Relaxed surfaces of Ba4Sb6O19 (I23)

Miller indices refer to the conventional cell with roughly a = 9.6 Å. A slab's termination, or an adsorbate's site, needn't be the most stable one. Unless it was free, the lattice is the bulk crystal's, which may come from another functional.

A (110) slab (8 Ba, 38 O and 12 Sb atoms), relaxed in r2SCAN with the first 25 atoms held:
58
Lattice="8.2771 0 0 -2.759 7.8037 0 0 0 29.5583" pbc="T T F"
O 1.926 6.942 12.179
Sb 0.881 5.23 12.286
O 6.274 1.416 12.439
O -0.187 3.535 12.421
O -0.756 6.387 12.439
O 2.572 4.244 12.464
Sb 4.637 0.705 13.364
Sb 6.399 3.197 13.364
O 4.762 2.485 14.29
O 6.154 4.903 14.308
O 0.756 5.318 14.29
O -2.374 7.741 14.264
Sb -0.881 6.476 14.443
O 3.144 0.228 14.55
Ba 1.921 2.717 14.692
O 3.144 7.639 14.658
O -0.833 2.433 14.9
Sb 7.396 0.623 15.665
O -0.833 6.233 16.393
O 0.756 1.069 16.743
O 2.759 3.902 16.743
Ba 5.272 3.902 16.743
Ba 1.921 6.271 16.743
O 4.762 6.735 16.743
O 6.154 1.292 17.094
O 1.376 4.95 7.405
Sb 1.933 4.577 9.085
O 4.543 2.111 9.779
O 1.876 2.865 9.945
O 3.605 4.918 9.936
Ba 2.439 0.131 9.993
Ba 7.178 2.272 9.974
O 0.076 0.242 10.197
O 0.63 5.343 10.303
Sb 3.69 3.172 11.084
O 5.339 3.935 11.842
Ba 4.707 6.637 11.997
O 3.272 1.603 12.201
Sb -1.874 7.192 17.824
O 6.063 5.465 18.744
O -0.192 7.714 18.654
Ba 1.967 2.708 18.858
Sb 6.394 1.25 19.04
O 4.831 2.526 19.083
O -0.762 2.973 19.075
O 2.518 7.415 19.174
O 8.063 0.263 19.256
O 0.779 5.187 19.411
Sb -0.998 4.682 20.027
Sb 0.862 7.096 20.362
O 3.305 1.154 20.975
Sb 4.649 2.59 21.036
O -0.887 6.352 21.036
O 6.192 1.373 21.054
O 3.34 3.88 21.284
O 6.019 4.071 21.351
Ba 4.293 6.386 21.427
O 1.909 6.533 21.789

A (211) slab (12 Ba, 57 O and 18 Sb atoms), relaxed in r2SCAN with the first 34 atoms held:
87
Lattice="8.2771 0 0 0 13.5164 0 0 0 27.5056" pbc="T T F"
Sb 0.881 11.216 11.714
O 0.636 13.166 11.677
O 0.756 4.305 11.802
O 0.756 9.212 11.802
O 6.154 4.673 11.994
O 7.444 7.109 12.716
O 1.926 1.843 12.818
Ba 1.921 6.758 12.754
O 7.521 2.453 12.871
O 7.521 11.063 12.871
Sb 7.396 9.059 12.959
Ba 4.68 2.052 13.103
Ba 4.68 11.465 13.103
O 4.762 6.758 13.218
O 1.926 11.323 13.425
Sb 0.881 3.379 13.582
Sb 6.399 5.68 13.664
O 2.572 4.323 13.92
O 3.144 8.843 14.122
O 5.903 9.238 14.225
O 5.518 0 14.287
Ba 8.031 0 14.287
O 8.09 4.915 14.313
O 0.385 8.952 14.515
O 5.331 4.279 14.629
Sb 4.637 7.837 14.91
Sb 1.878 10.137 14.993
O 0.636 2.436 15.289
O 6.274 6.758 15.356
Sb 3.64 4.458 15.615
O 3.395 6.408 15.579
O 3.515 2.453 15.704
O 3.515 11.063 15.704
O 0.636 11.431 15.896
O 6.22 2.072 7.817
O 3.818 11.011 8.294
O 4.318 4.17 8.72
O 4.615 0.327 8.817
O 4.507 9.818 8.79
O 7.057 8.604 8.902
Ba 7.366 0.121 8.977
Sb 4.819 2.365 9.02
Ba 1.779 8.852 9.23
Ba 1.81 4.592 9.26
O 1.942 13.391 9.333
O 7.416 4.569 9.578
Sb 3.638 12.442 9.75
Sb 6.32 10.062 9.82
Ba 5.424 6.348 9.967
O 8.058 11.034 9.984
O 2.681 6.793 10.148
O 0.399 2.049 10.227
O 3.144 2.381 10.219
O 5.471 11.779 10.337
O 5.918 2.175 10.656
O 2.569 10.987 10.717
Sb 1.907 1.053 10.994
Sb 7.408 3.41 11.063
O 5.999 9.201 11.502
O 3.511 13.451 11.482
O 1.845 0.327 16.593
Ba 4.574 13.397 16.588
O 4.722 8.63 16.676
O 1.969 9.206 16.741
Sb 1.868 2.256 16.829
O 2.088 4.248 16.89
O 7.431 0.036 17.024
Ba 7.544 4.879 17.032
Ba 7.486 8.805 17.005
O 4.754 4.531 17.31
Sb 3.594 10.08 17.554
Sb 0.883 12.375 17.618
O 5.292 11.131 17.873
O 0.205 6.82 17.976
O 0.342 2.532 18.059
O 2.574 11.7 18.2
O 3.211 1.971 18.344
Ba 2.582 6.838 18.435
Sb 7.426 1.095 18.636
O 7.939 11.117 18.551
O 6.149 2.6 18.798
Sb 4.377 3.396 18.816
O 3.575 9.111 19.138
O 0.66 0.06 19.23
Sb 6.266 11.455 19.54
O 6.088 13.455 19.452
O 3.886 4.542 20.136

A (111) slab (16 Ba, 76 O and 24 Sb atoms), relaxed in r2SCAN with the first 44 atoms held:
116
Lattice="13.5164 0 0 6.7582 11.7056 0 0 0 26.4513" pbc="T T F"
Sb 11.216 5.23 11.155
Sb 16.896 7.098 11.155
Sb 12.438 11.083 11.155
Ba 4.707 2.717 12.196
Ba 8.81 2.717 12.196
Sb 14.595 4.525 12.152
Ba 6.758 6.271 12.196
O 15.36 6.335 12.2
O 11.323 6.942 12.2
Sb 10.137 8.509 12.152
O 13.867 10.135 12.2
Sb 15.817 10.377 12.152
O 13.516 2.833 12.277
O 9.212 10.289 12.277
O 17.821 10.289 12.277
Ba 0 0 12.787
O 4.915 0.025 12.846
O 11.037 4.244 12.846
O 4.323 7.437 12.846
O 6.758 3.902 13.033
O 8.952 0.228 13.418
O 2.479 3.839 13.418
O 8.843 7.639 13.418
O 2.436 1.002 13.669
O 11.431 1.609 13.669
O 6.408 9.096 13.669
O 13.516 4.971 13.789
O 11.063 9.22 13.789
O 15.97 9.22 13.789
Sb 12.438 3.279 13.914
Sb 17.974 9.132 13.914
Sb 10.137 11 13.914
Sb 10.137 0.705 14.911
Sb 2.3 2.574 14.911
Sb 7.837 8.427 14.911
O 13.867 2.331 14.959
O 4.305 2.485 15.036
O 9.212 2.485 15.036
Ba 11.465 6.619 14.955
Ba 15.568 6.619 14.955
O 6.758 6.735 15.036
O 8.602 10.237 14.959
Ba 13.516 10.173 14.955
O 18.081 10.844 14.959
O 2.981 0.802 7.748
O 11.332 2.181 7.748
O 5.962 8.723 7.748
O 15.706 3.928 7.976
O 9.065 7.846 7.976
O 15.779 11.638 7.976
O 6.273 1.173 8.06
O 9.364 4.846 8.06
O 4.638 5.686 8.06
Sb 4.482 1.405 8.625
Sb 10.059 3.179 8.625
Sb 5.734 7.122 8.625
Ba 13.802 2.401 9.05
Ba 8.695 10.257 9.05
Ba 18.052 10.753 9.05
Sb 7.801 0.484 9.244
Sb 3.277 4.708 9.244
Sb 9.197 6.514 9.244
O 8.542 2.374 9.458
O 4.543 3.121 9.458
O 7.19 6.211 9.458
O 11.183 6.366 9.538
O 15.928 6.502 9.538
O 13.438 10.543 9.538
Ba 13.516 7.804 9.875
O 0 0 9.973
O 4.197 0.316 10.205
O 11.145 3.477 10.205
O 4.933 7.913 10.205
O 15.622 3.769 10.705
O 8.969 7.998 10.705
O 15.958 11.645 10.705
O 6.726 1.058 10.924
O 9.237 5.296 10.924
O 4.311 5.351 10.924
O 13.175 5.249 10.962
O 15.899 8.786 10.962
O 11.475 9.376 10.962
Ba 6.758 3.902 15.446
O 11.664 3.941 15.58
O 17.788 8.131 15.58
O 11.097 11.339 15.58
O 15.667 4.15 16.192
O 9.277 7.768 16.192
O 13.516 7.804 16.194
O 15.605 11.493 16.192
O 6.388 1.255 16.456
O 9.236 4.904 16.456
O 4.651 5.546 16.456
O 11.045 1.339 16.565
O 2.395 1.471 16.565
O 6.834 8.896 16.565
Sb 4.383 1.27 16.744
Sb 10.225 3.161 16.744
Sb 5.666 7.275 16.744
Sb 7.842 0.679 17.572
Sb 3.425 4.575 17.572
Sb 9.008 6.453 17.572
Ba 13.439 2.34 17.731
Ba 18.287 10.469 17.731
Ba 8.823 10.602 17.731
O 8.633 2.371 17.867
O 4.495 3.043 17.867
O 7.147 6.291 17.867
O 0 0 18.264
O 4.306 0.213 18.268
O 11.179 3.623 18.268
O 4.79 7.87 18.268
Ba 13.516 7.804 18.477
O 15.783 5.491 18.671
O 10.38 6.997 18.671
O 14.386 10.923 18.671

A (110) slab (8 Ba, 38 O and 12 Sb atoms), relaxed in r2SCAN with the first 23 atoms held:
58
Lattice="8.2771 0 0 -2.759 7.8037 0 0 0 28.966" pbc="T T F"
O 3.395 1.002 12.223
O 6.274 1.416 12.205
O 3.144 3.839 12.179
O -0.756 6.387 12.205
Sb 4.637 2.574 12.358
O 5.903 4.129 12.464
O 0.385 3.737 12.573
Ba 4.68 6.619 12.607
O 1.926 6.335 12.815
Sb 1.878 4.525 13.58
O 4.685 2.331 14.308
O 0 0 14.658
Ba 2.513 0 14.658
Ba -0.838 2.369 14.658
O 2.003 2.833 14.658
O 3.515 4.971 14.658
O 0.636 5.194 15.009
Sb 3.64 3.279 15.737
O 5.331 3.927 16.502
O 3.395 1.609 16.743
Ba 4.68 6.619 16.71
O 1.926 6.942 16.852
Sb 0.881 5.23 16.959
O 5.211 6.418 7.706
O 1.174 1.022 7.89
Ba 2.556 6.604 7.878
Ba 5.455 3.82 7.983
O 3.069 4.254 8.026
O 6.169 1.245 8.308
Sb -1.949 7.313 8.968
O -0.121 7.735 9.684
Ba 1.977 2.775 9.779
O 6.269 5.53 9.922
O -0.819 3.052 10.088
Sb 6.387 1.356 10.19
O 8.072 0.344 10.41
O 4.749 2.524 10.368
O 0.808 5.284 10.376
O 2.615 7.415 10.386
Sb -0.859 4.615 11.275
Sb 0.89 7.081 11.263
O -0.734 6.39 17.047
O 6.292 1.454 17.152
O -0.167 3.521 17.156
O 2.571 4.243 17.158
Sb 4.674 0.698 18.043
Sb 6.384 3.246 18.12
O 0.505 0.211 18.469
O 4.775 2.457 19.002
O 6.139 4.999 18.962
O 0.698 5.365 18.979
Sb -0.9 6.581 19.041
O 3.143 0.301 19.199
Ba 1.962 2.743 19.167
O 3.247 7.499 19.232
O -0.735 2.402 19.62
Sb 7.618 0.447 20.029
O -1.805 7.088 20.76

A (312) slab (16 Ba, 76 O and 24 Sb atoms), relaxed in r2SCAN with the first 46 atoms held:
116
Lattice="8.2771 0 0 2.759 20.6467 0 0 0 25.8409" pbc="T T F"
Sb 0.881 4.66 10.978
O 2.572 5.65 11.131
Sb 1.878 11.563 11.086
O 8.09 6.306 11.405
Sb 4.637 9.288 11.439
O 10.28 19.445 11.382
Ba 7.44 19.883 11.534
O 3.515 12.606 11.609
O 8.913 13.004 11.728
O 5.331 5.741 11.836
Sb 10.155 17.493 11.847
O 4.685 19.804 11.877
O 10.203 15.532 11.977
O 6.274 8.313 12.081
Ba 4.68 15.195 12.081
O 5.518 1.475 12.309
Ba 8.031 1.475 12.309
O 3.395 8.011 12.367
O 7.521 15.283 12.536
O 0.636 4.056 12.832
Sb 3.64 6.103 12.771
O 2.003 10.99 13.009
O 5.903 17.501 13.03
O 4.685 10.381 13.073
O 8.662 17.908 13.056
O 3.515 4.152 13.236
Sb 9.158 14.308 13.178
Ba 7.44 10.639 13.312
O 3.144 17.682 13.395
Sb 3.64 12.034 13.532
Sb 4.637 18.937 13.64
O 5.331 13.024 13.686
O 2.003 6.172 13.936
O 2.572 13.68 13.959
Sb 7.396 16.662 13.994
Ba 7.44 6.61 14.088
O 6.274 19.98 14.164
O 3.395 20.378 14.283
Sb 1.878 4.22 14.402
O 4.685 6.531 14.431
O 8.09 13.115 14.39
O 1.926 2.259 14.532
Ba 4.68 1.922 14.635
O 9.033 15.687 14.636
Ba 2.513 8.849 14.863
O 8.277 8.849 14.863
O 2.479 0.525 7.297
O 7.264 18.448 7.397
O 9.546 16.543 7.729
O 0.601 2.739 7.807
O 6.035 3.093 7.968
O 9 9.75 8.158
Ba 4.233 16.49 8.202
Sb 6.539 20.082 8.246
Sb 9.056 18.167 8.514
Sb 7.445 4.067 8.612
O 2.619 18.866 8.569
O 7.07 11.929 8.65
Sb 1.827 1.769 8.869
O 0.726 5.203 9.022
Ba 4.524 12.344 9.047
O 8.356 20.017 9
O 6.223 5.537 9.203
Sb 7.576 10.199 9.286
O 5.331 18.949 9.282
Ba 1.867 7.856 9.427
O 1.878 12.47 9.418
Ba 8.138 14.227 9.419
O 5.316 14.768 9.438
O 3.55 0.996 9.528
O 7.402 8.2 9.459
O 0.663 0.582 9.807
O 4.684 7.88 10.011
Sb 3.622 19.347 10.24
O 2.038 3.047 10.346
O 8.778 17.462 10.309
O 5.873 10.478 10.44
O 7.618 3.478 10.49
O 3.12 10.102 10.495
Sb 6.364 6.956 10.55
Ba 4.757 3.306 10.728
O 3.493 17.386 10.651
O 8.634 10.336 10.948
O 6.005 15.436 14.796
O 7.496 1.941 14.973
Sb 6.472 13.622 15.343
O 3.375 11.337 15.413
O 8.57 4.681 15.491
O 4.731 18.347 15.529
O 5.852 4.295 15.647
O 7.476 17.755 15.577
O 8.65 9.969 15.744
Sb 0.921 1.018 15.787
Ba 10.21 18.1 15.841
O 3.182 4.389 15.927
O 6.292 11.611 15.855
Sb 4.48 5.859 16.218
Sb 6.368 19.394 16.163
Sb 7.379 3.344 16.307
O 8.094 20.426 16.293
O 2.603 0.439 16.506
O 4.537 13.583 16.693
Ba 9.966 14.262 16.707
O 6.139 6.658 16.81
O 3.324 7.2 16.835
Sb 4.646 11.709 16.801
O 7.276 14.158 16.953
O 10.772 20.561 16.963
O 0.661 2.507 17.108
O 2.806 16.245 17.177
Ba 6.915 8.899 17.291
Ba 5.27 16.353 17.409
O 6.173 2.326 17.486
Sb 6.338 0.4 17.882
O 6.314 18.669 17.878
O 4.727 10.412 18.089

A (321) slab (16 Ba, 76 O and 24 Sb atoms), relaxed in r2SCAN with the first 44 atoms held:
116
Lattice="8.2771 0 0 -2.759 20.6467 0 0 0 25.8671" pbc="T T F"
Sb 1.878 13.477 11.103
Sb 0.881 10.026 11.157
Ba 1.921 5.451 11.337
O 3.515 12.333 11.337
O 7.444 5.803 11.366
Sb 0.881 1.977 11.511
O 0.636 11.947 11.49
Sb -0.881 15.72 11.619
O 2.759 19.172 11.565
Ba 5.272 19.172 11.565
O 4.762 5.364 11.792
O 2.572 2.839 12.021
Sb 6.399 4.22 12.027
Sb -0.881 7.672 11.973
O -0.756 9.657 12.265
O -0.187 3.347 12.519
O 0.756 16.495 12.492
Ba 4.68 10.007 12.568
O 5.331 2.662 12.709
O -2.123 16.82 12.75
O 1.926 9.807 12.858
O 0.636 0.728 13.009
O 1.926 13.886 13.025
O 3.144 7.24 13.074
O 5.903 7.608 13.249
O -0.756 14.475 13.192
Ba 4.68 14.037 13.344
O 3.515 0.667 13.42
O 0.385 7.273 13.48
Sb 3.64 2.652 13.712
Sb 4.637 6.103 13.658
O 6.274 4.96 13.892
Ba 1.921 18.724 13.891
O -0.833 19.076 13.92
O 3.395 4.573 14.044
Ba -0.246 11.798 14.119
O 5.518 11.798 14.119
Sb 0.881 15.25 14.065
Sb 1.878 8.347 14.173
O 4.762 18.637 14.347
Sb 1.878 0.298 14.527
O 2.572 16.112 14.576
Sb -1.878 17.493 14.581
O 2.003 2.283 14.819
O 6.987 3.59 7.604
O 6.489 8.25 7.821
O 0.541 1.289 7.929
O -0.469 18.511 7.947
O 6.181 15.667 8.148
O 4.397 10.244 8.219
O 3.15 15.727 8.179
Ba 1.959 8.189 8.27
O 3.508 0.287 8.415
Sb -1.048 20.562 8.644
O 4.767 13.203 8.796
Sb -1.872 17.488 8.779
Ba 5.41 5.836 8.905
Sb 7.69 2.601 8.973
Ba -0.874 12.942 8.995
O 5.68 19.351 8.961
O 3.038 6.404 9.157
Sb 6.166 9.496 9.154
O 2.053 12.674 9.234
Sb 4.48 15.127 9.326
O -0.254 10.228 9.407
Sb 3.755 11.634 9.504
Ba 1.987 17.466 9.752
O 4.826 17.071 9.885
O 0.945 3.258 9.967
O 2.56 10.053 10.131
O 6.267 3.586 10.186
O 5.585 11.04 10.259
O -0.716 17.206 10.333
O 7.524 1.282 10.478
O 0.383 14.598 10.514
O 1.811 0.446 10.563
O 5.994 8.165 10.576
Ba 4.67 0.791 10.804
O 0.704 8.052 10.803
O 5.968 14.668 10.778
O 3.185 14.951 10.853
O 3.554 9.244 14.901
O 5.93 0.028 15.111
Ba 7.498 2.76 15.129
O 5.333 15.955 15.226
O -0.224 16.545 15.162
O 0.701 9.49 15.28
O 4.697 2.454 15.392
O 0.645 13.878 15.528
O 4.703 6.533 15.603
O 0.364 0.305 15.771
O 2.11 7.202 15.839
O 0.455 20.407 15.949
O 3.657 13.969 16.003
Sb 4.52 19.548 16.104
Ba -0.742 6.669 16.237
Sb 3.769 8.099 16.448
Sb 3.718 16.102 16.377
O 0.295 4.483 16.515
O 3.271 17.987 16.512
O -2.134 18.299 16.466
Sb 4.756 0.798 16.563
Ba 5.096 11.281 16.584
Ba 2.625 4.027 16.817
O -0.396 11.37 16.919
Sb 2 13.631 16.865
O 5.345 8.665 17.238
Sb 0.822 9.934 17.201
O 2.711 9.446 17.515
O 1.925 15.425 17.495
O 2.255 11.933 17.565
O 3.589 20.543 17.553
Ba -1.133 16.383 17.739
O 4.071 1.816 17.945
O 4.785 15.813 17.905
O -0.005 8.535 18.054

A (332) slab (20 Ba, 95 O and 30 Sb atoms), relaxed in r2SCAN with the first 55 atoms held:
145
Lattice="13.5164 0 0 0 15.8494 0 0 0 25.9953" pbc="T T F"
O 0.35 11.756 11.089
O 4.305 11.922 11.138
O 9.212 11.922 11.138
O 9.238 1.446 11.347
Sb 10.137 10.147 11.325
Ba 6.758 13.405 11.393
O 11.673 13.44 11.447
O 6.758 2.625 11.515
O 11.323 8.612 11.645
O 1.843 8.014 11.75
Ba 6.758 7.95 11.757
Sb 5.68 0.981 11.932
Sb 1.079 6.223 12.019
O 2.194 13.739 11.975
O 4.673 15.143 11.982
O 9.194 14.545 12.088
O 4.323 9.212 12.195
Ba 4.707 4.451 12.376
Ba 8.81 4.451 12.376
O 0 4.579 12.436
Sb 10.137 12.907 12.626
O 8.843 9.51 12.723
O 6.408 10.989 12.717
O 11.037 6.068 12.75
O 2.453 11.132 12.813
O 11.063 11.132 12.813
Sb 9.059 0.46 13.038
O 6.758 5.763 12.994
Sb 4.458 11.067 12.951
O 7.109 0.229 13.126
O 2.453 0.395 13.176
O 11.063 0.395 13.176
Ba 0 1.878 13.431
O 2.479 5.769 13.384
Sb 3.379 14.47 13.363
O 4.915 1.913 13.485
O 0 6.948 13.553
O 4.564 12.934 13.682
Ba 0 12.273 13.795
O 8.602 12.337 13.788
O 8.952 2.212 14.013
O 11.431 3.616 14.02
Sb 12.438 5.303 13.97
O 2.436 3.018 14.126
Sb 7.837 10.546 14.056
O 11.081 13.534 14.232
Ba 2.052 8.774 14.414
Ba 11.465 8.774 14.414
O 6.758 8.902 14.474
Sb 3.379 1.38 14.664
O 4.279 10.39 14.788
O 2.085 13.833 14.761
O 13.166 15.311 14.754
O 4.305 15.455 14.851
O 9.212 15.455 14.851
O 8.832 8.765 7.315
O 11.258 3.375 7.88
O 9.278 5.94 7.911
Sb 1.101 13.213 7.943
O 2.111 4.947 7.965
O 3.633 0.946 8.223
O 2.755 2.27 8.333
Ba 9.024 11.689 8.306
O 13.478 11.689 8.344
O 6.366 2.348 8.545
Ba 4.922 11.276 8.516
O 9.059 1.124 8.687
Sb 9.976 4.365 8.737
Sb 9.397 7.78 8.752
O 11.026 13.329 8.761
Sb 4.57 2.501 9.07
O 2.465 7.644 9.054
O 11.303 7.603 9.08
O 6.878 12.368 9.062
O 2.56 12.835 9.219
Sb 3.083 5.776 9.29
Ba 0.043 3.621 9.382
O 4.544 4.392 9.442
O 0.103 14.129 9.361
Ba 0.077 9.122 9.505
O 5.066 9.027 9.576
O 8.496 3.737 9.746
Sb 7.832 1.796 9.9
O 9.022 9.402 9.916
Sb 12.347 12.536 9.853
Ba 11.173 0.063 9.967
O 11.471 10.756 9.966
O 2.438 10.204 10.059
O 11.108 4.899 10.229
Ba 1.963 0.147 10.387
O 6.631 0.266 10.366
Sb 3.498 8.571 10.53
O 9.245 6.834 10.552
O 13.454 1.49 10.699
O 4.2 6.662 10.703
O 13.19 6.691 10.685
O 4.198 1.876 10.842
O 1.997 5.065 10.751
Sb 11.249 6.761 10.929
Sb 2.306 11.967 11.006
Sb 11.218 15.4 14.949
Sb 2.207 4.778 15.045
O 0.297 4.42 15.174
O 4.215 4.859 15.25
O 9.076 4.624 15.293
O 0.016 10.052 15.25
O 9.313 7.304 15.39
O 9.21 10.085 15.441
Sb 10.066 2.803 15.542
Ba 6.722 6.162 15.465
O 11.799 6.331 15.52
O 6.801 11.299 15.567
O 1.703 0.969 15.748
O 11.535 1.426 15.676
O 2.055 6.527 15.985
Ba 6.866 0.864 16.051
O 4.625 7.919 16.144
Sb 5.705 9.708 16.077
O 4.331 2.073 16.235
Sb 1.244 14.921 16.151
Sb 10.179 5.75 16.405
Ba 8.596 13.142 16.445
O 0.073 13.198 16.524
Ba 4.603 13.15 16.638
O 8.981 2.082 16.849
Sb 9.135 8.643 16.818
O 6.712 14.394 16.85
O 10.923 14.597 16.781
O 2.361 3.877 16.883
O 11.083 4.07 16.882
Sb 4.335 3.917 16.966
Ba 13.426 2.549 17.219
O 7.267 8.711 17.201
O 6.131 3.898 17.33
Sb 3.253 7.24 17.321
O 10.84 9.212 17.365
O 2.504 14.512 17.444
O 4.912 10.511 17.533
Ba 13.278 10.233 17.633
O 13.415 15.655 17.696
Sb 12.428 14.016 17.8
O 9.496 6.763 17.865
O 2.108 8.502 18.009
O 4.083 5.706 18.067
O 12.018 12.695 18.993

A (201) slab (20 Ba, 95 O and 30 Sb atoms), relaxed in r2SCAN:
145
Lattice="9.5576 0 0 0 21.3714 0 0 0 26.6905" pbc="T T F"
O 8.5 4.569 7.711
O 7.516 18.091 7.668
O 9.547 12.76 8.017
O 3.19 18.908 8.048
O 0.357 19.669 7.96
O 2.112 3.772 8.233
Ba 8.201 10.719 8.344
Sb 4.408 7.33 8.378
Sb 0.291 3.602 8.514
O 5.754 8.763 8.7
O 4.174 18.051 8.657
O 9.314 1.763 8.754
Ba 6.67 15.858 8.997
Sb 8.282 19.093 9.001
O 3.254 8.698 9.108
O 9.153 8.644 9.237
Ba 6.075 1.204 9.303
Sb 1.724 19.413 9.311
O 9.189 15.478 9.496
Ba 8.067 6.627 9.61
O 7.462 13.317 9.706
Sb 9.519 13.611 9.683
Sb 4.65 9.941 9.92
O 1.942 13.815 9.939
O 4.876 20.557 9.924
O 8.137 20.912 9.861
O 1.606 21.245 9.931
O 4.756 13.462 9.974
O 4.802 6.401 10.087
O 3.189 11.143 10.052
O 6.215 10.969 10.246
O 0.158 4.474 10.269
O 6.866 18.439 10.281
O 0.162 18.538 10.251
Sb 9.536 0.812 10.517
Sb 4.85 18.733 10.482
Ba 3.212 4.024 10.641
O 9.507 11.688 10.593
O 2.8 18.856 10.824
Ba 1.216 9.253 10.92
O 4.764 16.773 10.855
O 4.786 2.178 11.119
Sb 3.201 12.929 11.066
Sb 6.256 12.888 11.131
O 8.183 2.148 11.179
O 1.255 2.196 11.22
Ba 1.398 16.349 11.387
O 4.599 8.976 11.584
O 9.471 14.016 11.805
O 2.723 6.896 11.896
O 6.323 14.738 11.859
Ba 3.356 0.121 12.039
Sb 9.491 3.492 11.987
Sb 4.701 7.057 11.99
O 6.684 7.144 12.007
O 9.475 6.937 12.146
O 4.729 12.172 12.233
O 3.335 14.567 12.222
O 5.088 19.357 12.35
O 0.072 21.309 12.302
O 7.957 4.651 12.41
O 1.974 12.059 12.394
Sb 9.51 12.205 12.491
O 7.473 12.263 12.555
Sb 4.835 15.79 12.598
O 1.458 4.523 12.72
Ba 8.091 19.018 12.729
O 4.717 5.225 12.763
O 9.312 10.281 12.993
Ba 6.212 2.696 13.138
Sb 1.449 6.411 13.345
Sb 7.955 6.411 13.345
O 3.528 17.097 13.345
O 6.168 17.097 13.345
O 9.539 17.097 13.345
Ba 6.212 10.127 13.552
O 9.312 2.542 13.697
O 4.717 7.598 13.927
O 1.458 8.3 13.97
Ba 8.091 15.177 13.961
O 7.473 0.56 14.135
Sb 4.835 18.405 14.093
Sb 9.51 0.618 14.199
O 1.974 0.764 14.297
O 7.957 8.172 14.28
O 5.088 14.837 14.341
O 0.072 12.885 14.388
O 4.729 0.651 14.457
O 9.475 5.886 14.544
O 3.335 19.627 14.469
O 6.684 5.678 14.684
Sb 4.701 5.765 14.701
Sb 9.491 9.331 14.704
Ba 3.356 12.702 14.652
O 2.723 5.927 14.795
O 6.323 19.456 14.831
O 9.471 20.178 14.885
O 4.599 3.846 15.106
Ba 1.398 17.845 15.303
O 1.255 10.627 15.471
O 8.183 10.674 15.512
O 4.786 10.645 15.572
Sb 3.201 21.265 15.625
Sb 6.256 21.306 15.559
Ba 1.216 3.57 15.771
O 4.764 17.421 15.835
O 2.8 15.338 15.866
Ba 3.212 8.799 16.049
O 9.507 1.135 16.098
Sb 9.536 12.011 16.174
Sb 4.85 15.461 16.208
O 6.215 1.854 16.445
O 0.158 8.348 16.421
O 0.162 15.656 16.439
O 6.866 15.755 16.41
O 3.189 1.679 16.639
O 4.802 6.422 16.604
O 4.756 20.733 16.716
Sb 4.65 2.881 16.77
O 1.606 12.949 16.76
O 8.137 13.282 16.829
O 4.876 13.637 16.767
O 1.942 20.379 16.752
Sb 9.519 20.583 17.007
O 7.462 20.878 16.984
Ba 8.067 6.196 17.081
O 9.189 18.716 17.194
Ba 6.075 11.619 17.387
Sb 1.724 14.781 17.379
O 9.153 4.178 17.454
O 3.254 4.125 17.583
Sb 8.282 15.101 17.689
Ba 6.67 18.336 17.693
O 9.314 11.059 17.936
O 5.754 4.06 17.99
O 4.174 16.143 18.034
Sb 0.291 9.221 18.176
Ba 8.201 2.104 18.347
Sb 4.408 5.493 18.312
O 2.112 9.051 18.457
O 3.19 15.286 18.642
O 9.547 0.063 18.673
O 0.357 14.526 18.731
O 8.5 8.254 18.979
O 7.516 16.104 19.022

A (100) slab (12 Ba, 57 O and 18 Sb atoms), relaxed in r2SCAN:
87
Lattice="9.5576 0 0 0 9.5576 0 0 0 30.9133" pbc="T T F"
O 0.077 3.206 7.91
O 9.48 6.352 7.91
Sb 0 4.779 8.925
Ba 8.218 1.65 9.081
O 7.555 4.541 9.143
O 2.003 5.017 9.143
Ba 1.34 7.908 9.081
O 4.779 4.779 9.312
O 6.032 0.021 10.447
O 3.284 2.674 10.44
O 6.274 6.884 10.44
O 3.526 9.537 10.447
O 0 0 10.524
Sb 3.253 4.727 10.532
Sb 6.304 4.831 10.532
O 6.264 2.722 10.688
O 0.01 3.453 10.677
O 9.548 6.104 10.677
O 3.294 6.836 10.688
Sb 4.774 1.538 10.797
Sb 4.784 8.02 10.797
O 4.779 4.779 11.894
Ba 1.344 1.478 12.038
Ba 8.213 8.08 12.038
O 2.047 4.606 12.109
Sb 0 4.779 12.11
O 7.511 4.951 12.109
O 4.61 1.484 12.709
O 4.947 8.074 12.709
O 9.387 3.3 13.457
O 0.171 6.258 13.457
O 6.765 0.152 13.944
O 2.792 9.406 13.944
Sb 4.779 0 13.983
Ba 6.274 3.409 13.969
Ba 3.283 6.148 13.969
O 0 0 14.141
O 1.512 1.995 15.306
O 8.046 7.563 15.306
Sb 1.523 0 15.457
Sb 8.034 0 15.457
O 4.779 1.331 15.457
Sb 0 3.258 15.457
O 1.321 4.779 15.457
O 4.779 4.779 15.457
O 8.237 4.779 15.457
Sb 0 6.299 15.457
O 4.779 8.227 15.457
O 8.046 1.995 15.607
O 1.512 7.563 15.607
O 0 0 16.773
Sb 4.779 0 16.93
Ba 3.283 3.409 16.945
Ba 6.274 6.148 16.945
O 2.792 0.152 16.97
O 6.765 9.406 16.97
O 0.171 3.3 17.457
O 9.387 6.258 17.457
O 4.947 1.484 18.204
O 4.61 8.074 18.204
O 7.511 4.606 18.804
Sb 0 4.779 18.803
O 2.047 4.951 18.804
Ba 8.213 1.478 18.875
Ba 1.344 8.08 18.875
O 4.779 4.779 19.02
Sb 4.784 1.538 20.116
Sb 4.774 8.02 20.116
O 3.294 2.722 20.225
O 9.548 3.453 20.236
O 0.01 6.104 20.236
O 6.264 6.836 20.225
O 0 0 20.389
Sb 6.304 4.727 20.382
Sb 3.253 4.831 20.382
O 3.526 0.021 20.466
O 6.274 2.674 20.473
O 3.284 6.884 20.473
O 6.032 9.537 20.466
O 4.779 4.779 21.602
Ba 1.34 1.65 21.832
O 2.003 4.541 21.771
O 7.555 5.017 21.771
Ba 8.218 7.908 21.832
Sb 0 4.779 21.988
O 9.48 3.206 23.004
O 0.077 6.352 23.004
